Relaxed structures: Sb(0001) on Ta2O5(100) (B-type pentoxide structure)

The metal film is strained to fit the substrate, and the learned potential PET-MAD placed it. DFT then relaxed the substrate's upper half and the film's two nearest planes, with the rest of the film rigid.

The strained film alone (42 Sb atoms), relaxed in r2SCAN+rVV10:
42
Lattice="0 11.0245 0 -9.6915 -5.5122 0 0 0 34.8246" pbc="T T F"
Sb -4.707 -2.224 19.888
Sb -8.877 -1.453 19.892
Sb -1.914 0.918 19.945
Sb -6.073 1.722 19.916
Sb -3.347 4.846 19.924
Sb -7.483 5.636 19.95
Sb -0.546 8.028 19.904
Sb -8.392 0.923 21.445
Sb -7.009 -2.994 21.463
Sb -4.236 0.136 21.471
Sb -1.475 3.301 21.486
Sb -5.63 4.077 21.515
Sb -2.856 7.233 21.452
Sb -0.085 10.37 21.521
Sb -9.3 -3.758 23.968
Sb -6.531 -0.608 23.968
Sb -3.762 2.542 23.968
Sb -7.915 3.329 23.968
Sb -0.993 5.692 23.968
Sb -5.146 6.479 23.968
Sb -2.377 9.629 23.968
Sb -4.685 -2.183 25.479
Sb -8.838 -1.395 25.479
Sb -1.916 0.967 25.479
Sb -6.069 1.755 25.479
Sb -3.3 4.904 25.479
Sb -7.454 5.692 25.479
Sb -0.531 8.054 25.479
Sb -6.992 -2.97 27.75
Sb -4.223 0.18 27.75
Sb -8.377 0.967 27.75
Sb -1.454 3.329 27.75
Sb -5.608 4.117 27.75
Sb -2.839 7.267 27.75
Sb -0.07 10.417 27.75
Sb -9.3 -3.758 29.26
Sb -6.531 -0.608 29.26
Sb -3.762 2.542 29.26
Sb -7.915 3.329 29.26
Sb -0.993 5.692 29.26
Sb -5.146 6.479 29.26
Sb -2.377 9.629 29.26

The substrate's slab alone (80 O and 32 Ta atoms), relaxed in r2SCAN+rVV10:
112
Lattice="0 11.0245 0 -9.6915 -5.5122 0 0 0 34.8246" pbc="T T F"
O -9.545 -5.083 5.5
O -4.989 -2.327 5.5
O -9.545 0.429 5.5
O -4.699 0.429 5.5
O -4.989 3.185 5.5
O -0.143 3.185 5.5
O -4.699 5.942 5.5
O -0.143 8.697 5.5
O -7.401 -2.585 6.341
Ta -8.612 -1.079 6.303
Ta -3.766 -1.079 6.303
O -7.133 0.17 6.339
O -2.287 0.17 6.339
Ta -5.923 1.677 6.302
Ta -1.078 1.677 6.302
O -7.401 2.927 6.341
O -2.555 2.927 6.341
Ta -8.612 4.433 6.303
Ta -3.766 4.433 6.303
O -7.133 5.682 6.339
O -2.287 5.682 6.339
Ta -5.923 7.189 6.302
Ta -1.078 7.189 6.302
O -2.555 8.439 6.341
O -9.205 -0.983 8.094
O -4.359 -0.983 8.094
O -5.333 1.773 8.095
O -0.487 1.773 8.095
O -9.205 4.529 8.094
O -4.359 4.529 8.094
O -5.333 7.285 8.095
O -0.487 7.285 8.095
O -6.991 -1.867 9.439
O -7.547 0.889 9.439
O -2.701 0.889 9.439
O -6.991 3.645 9.439
O -2.145 3.645 9.439
O -7.547 6.401 9.439
O -2.701 6.401 9.439
O -2.145 9.157 9.439
Ta -6.042 -3.396 9.828
Ta -8.495 -0.639 9.827
Ta -3.649 -0.639 9.827
Ta -6.042 2.117 9.828
Ta -1.196 2.117 9.828
Ta -8.495 4.873 9.827
Ta -3.649 4.873 9.827
Ta -1.196 7.629 9.828
O -9.341 -2.437 10.637
O -4.495 -2.437 10.637
O -5.196 0.32 10.637
O -0.35 0.32 10.637
O -9.341 3.076 10.637
O -4.495 3.076 10.637
O -5.196 5.832 10.637
O -0.35 5.832 10.637
O -6.918 -3.501 11.747
O -7.619 -0.745 11.747
O -2.773 -0.745 11.747
O -6.918 2.011 11.747
O -2.073 2.011 11.747
O -7.619 4.767 11.747
O -2.773 4.767 11.747
O -2.073 7.523 11.747
Ta -8.465 -2.541 12.556
Ta -6.072 0.215 12.556
Ta -1.227 0.215 12.556
Ta -8.465 2.971 12.556
Ta -3.619 2.971 12.556
Ta -6.072 5.727 12.556
Ta -1.227 5.727 12.556
Ta -3.619 8.483 12.556
O -9.414 -4.069 12.945
O -5.123 -1.313 12.945
O -9.414 1.443 12.945
O -4.568 1.443 12.945
O -5.123 4.199 12.945
O -0.277 4.199 12.945
O -4.568 6.955 12.945
O -0.277 9.711 12.945
O -7.755 -2.201 14.289
O -6.782 0.555 14.289
O -1.936 0.555 14.289
O -7.755 3.311 14.289
O -2.909 3.311 14.289
O -6.782 6.068 14.289
O -1.936 6.067 14.289
O -2.909 8.824 14.289
O -9.556 -0.6 16.042
O -4.71 -0.6 16.042
O -4.978 2.155 16.042
O -0.132 2.155 16.042
O -9.556 4.912 16.042
O -4.71 4.912 16.042
O -4.978 7.668 16.042
O -0.132 7.668 16.042
Ta -8.346 -2.106 16.079
Ta -6.189 0.65 16.079
Ta -1.344 0.65 16.079
Ta -8.346 3.406 16.079
Ta -3.5 3.406 16.079
Ta -6.189 6.162 16.079
Ta -1.344 6.162 16.079
Ta -3.5 8.918 16.079
O -7.412 -3.615 16.882
O -7.122 -0.86 16.882
O -2.276 -0.86 16.882
O -7.412 1.897 16.882
O -2.566 1.897 16.882
O -7.122 4.653 16.882
O -2.276 4.653 16.882
O -2.566 7.409 16.882

The strained film alone (42 Sb atoms), relaxed in r2SCAN+rVV10:
42
Lattice="0 11.0245 0 -9.6915 -5.5122 0 0 0 34.8246" pbc="T T F"
Sb -4.808 -2.164 18.584
Sb -8.962 -1.377 18.584
Sb -2.039 0.986 18.584
Sb -6.193 1.773 18.584
Sb -3.424 4.923 18.584
Sb -7.577 5.71 18.584
Sb -0.655 8.073 18.584
Sb -7.11 -2.941 20.152
Sb -4.341 0.209 20.152
Sb -8.494 0.997 20.152
Sb -1.572 3.359 20.152
Sb -5.725 4.146 20.152
Sb -2.956 7.296 20.152
Sb -0.187 10.446 20.152
Sb -9.401 -3.706 22.717
Sb -2.479 -1.343 22.717
Sb -6.632 -0.556 22.717
Sb -3.863 2.594 22.717
Sb -8.017 3.382 22.717
Sb -1.094 5.744 22.717
Sb -5.248 6.531 22.717
Sb -4.786 -2.131 24.227
Sb -8.94 -1.343 24.227
Sb -2.017 1.019 24.227
Sb -6.171 1.807 24.227
Sb -3.402 4.957 24.227
Sb -7.555 5.744 24.227
Sb -0.633 8.106 24.227
Sb -7.094 -2.918 26.499
Sb -4.325 0.232 26.499
Sb -8.478 1.019 26.499
Sb -1.556 3.382 26.499
Sb -5.709 4.169 26.499
Sb -2.94 7.319 26.499
Sb -0.171 10.469 26.499
Sb -9.401 -3.706 28.009
Sb -2.479 -1.343 28.009
Sb -6.632 -0.556 28.009
Sb -3.863 2.594 28.009
Sb -8.017 3.382 28.009
Sb -1.094 5.744 28.009
Sb -5.248 6.531 28.009
